Relaxed surfaces of VN (P-6m2)

Miller indices refer to the conventional cell with roughly a = 2.7 Å, c = 2.6 Å. A slab's termination, or an adsorbate's site, needn't be the most stable one. Unless it was free, the lattice is the bulk crystal's, which may come from another functional.

A (30-32) slab (16 N and 16 V atoms), relaxed in r2SCAN with the first 12 atoms held:
32
Lattice="2.7273 0 0 0 9.2064 0 0 0 24.6965" pbc="T T F"
V 1.364 1.049 10.659
N 0 8.721 10.659
N 1.364 5.248 11.335
V 0 6.782 11.335
N 0 1.775 12.01
V 1.364 3.31 12.01
N 1.364 7.509 12.686
V 0 9.043 12.686
N 0 4.036 13.362
V 1.364 5.571 13.362
N 1.364 0.563 14.038
V 0 2.098 14.038
N 1.364 7.63 7.343
V 0 8.962 7.367
N 0 4.282 8.003
V 1.364 5.665 8.024
N 1.364 0.789 8.502
V 0 2.305 8.616
N 0 6.436 9.344
V 1.364 7.975 9.327
N 1.364 2.963 9.976
V 0 4.52 9.988
N 0 6.301 14.717
V 1.364 7.854 14.71
N 1.364 2.833 15.353
V 0 4.382 15.37
V 1.364 0.852 16.139
N 0 8.503 16.088
V 0 6.604 16.652
N 1.364 5.088 16.766
N 0 1.833 17.312
V 1.364 3.142 17.267

A (30-32) slab (32 N and 32 V atoms), relaxed in r2SCAN with the first 20 atoms held:
64
Lattice="2.7273 0 0 0 18.4127 0 0 0 25.3723" pbc="T T F"
N 1.364 5.248 11.335
V 0 6.782 11.335
N 1.364 14.454 11.335
V 0 15.989 11.335
N 0 1.775 12.01
V 1.364 3.31 12.01
N 0 10.982 12.01
V 1.364 12.516 12.01
N 1.364 7.509 12.686
V 0 9.043 12.686
N 1.364 16.715 12.686
V 0 18.25 12.686
N 0 4.036 13.362
V 1.364 5.571 13.362
N 0 13.243 13.362
V 1.364 14.777 13.362
N 1.364 0.563 14.038
V 0 2.098 14.038
N 1.364 9.77 14.038
V 0 11.304 14.038
N 1.364 16.817 7.34
V 0 18.151 7.361
N 0 4.19 8.014
V 1.364 5.538 8.048
N 0 13.499 7.996
V 1.364 14.853 8.021
N 1.364 0.777 8.495
V 0 2.281 8.624
N 1.364 10.027 8.67
V 0 11.421 8.687
N 0 6.539 9.191
V 1.364 8.055 9.289
N 0 15.639 9.348
V 1.364 17.173 9.322
N 1.364 2.954 9.987
V 0 4.52 9.998
N 1.364 12.185 9.996
V 0 13.719 9.986
V 1.364 1.05 10.644
N 0 17.938 10.649
N 0 8.706 10.651
V 1.364 10.265 10.654
N 0 6.301 14.738
V 1.364 7.825 14.72
N 0 15.499 14.72
V 1.364 17.054 14.712
N 1.364 2.831 15.353
V 0 4.384 15.373
N 1.364 12.034 15.394
V 0 13.581 15.39
N 0 8.573 16.03
V 1.364 10.117 16.045
V 1.364 0.846 16.135
N 0 17.699 16.092
V 0 15.803 16.663
N 1.364 5.041 16.766
V 0 6.595 16.812
N 1.364 14.277 16.762
N 0 1.817 17.303
V 1.364 3.125 17.281
V 1.364 12.343 17.321
N 0 10.833 17.446
V 0 8.888 17.945
N 1.364 7.571 17.979

A (31-40) slab (16 N and 16 V atoms), relaxed in r2SCAN with the first 12 atoms held:
32
Lattice="2.634 0 0 0 9.8335 0 0 0 24.823" pbc="T T F"
V 0 3.404 10.555
N 1.317 1.891 10.992
V 0 6.051 11.21
N 1.317 4.539 11.647
V 0 8.699 11.866
N 1.317 7.186 12.302
V 0 1.513 12.521
N 1.317 0 12.957
V 0 4.16 13.176
N 1.317 2.647 13.612
V 0 6.808 13.831
N 1.317 5.295 14.268
V 0 9.799 7.416
N 1.317 8.488 7.766
V 0 2.713 7.988
N 1.317 1.211 8.304
V 0 5.225 8.64
N 1.317 3.792 9.042
V 0 7.965 9.211
N 1.317 6.432 9.619
V 0 0.771 9.897
N 1.317 9.086 10.34
V 0 9.461 14.487
N 1.317 7.936 14.903
V 0 2.331 15.161
N 1.317 0.781 15.597
V 0 4.905 15.825
N 1.317 3.438 16.101
V 0 7.476 16.467
N 1.317 6.071 16.75
V 0 0.186 17.035
N 1.317 8.737 17.38

A (22-41) slab (16 N and 16 V atoms), relaxed in r2SCAN with the first 12 atoms held:
32
Lattice="4.7239 0 0 2.3619 5.4417 0 0 0 24.7912" pbc="T T F"
V 4.724 1.867 10.58
N 1.575 3.141 10.91
V 4.724 4.416 11.24
N 3.937 0.25 11.57
V 2.362 1.525 11.901
N 3.937 2.8 12.231
V 2.362 4.075 12.561
N 3.937 5.35 12.891
V 4.724 1.183 13.221
N 1.575 2.458 13.551
V 4.724 3.733 13.881
N 6.298 5.008 14.211
V 2.513 5.362 7.458
N 1.497 1.174 7.677
V 4.82 2.487 8.001
N 6.212 3.871 8.218
V 4.705 5.109 8.648
N 3.947 0.941 8.894
V 2.358 2.209 9.212
N 3.925 3.487 9.561
V 2.347 4.748 9.933
N 1.587 0.599 10.277
V 2.352 0.847 14.539
N 3.941 2.129 14.851
V 2.342 3.403 15.226
N 3.904 4.634 15.584
V 4.728 0.504 15.87
N 1.541 1.723 16.111
V 4.776 3.059 16.491
N 6.149 4.367 16.798
V 2.629 0.446 17.115
N 3.933 1.588 17.423
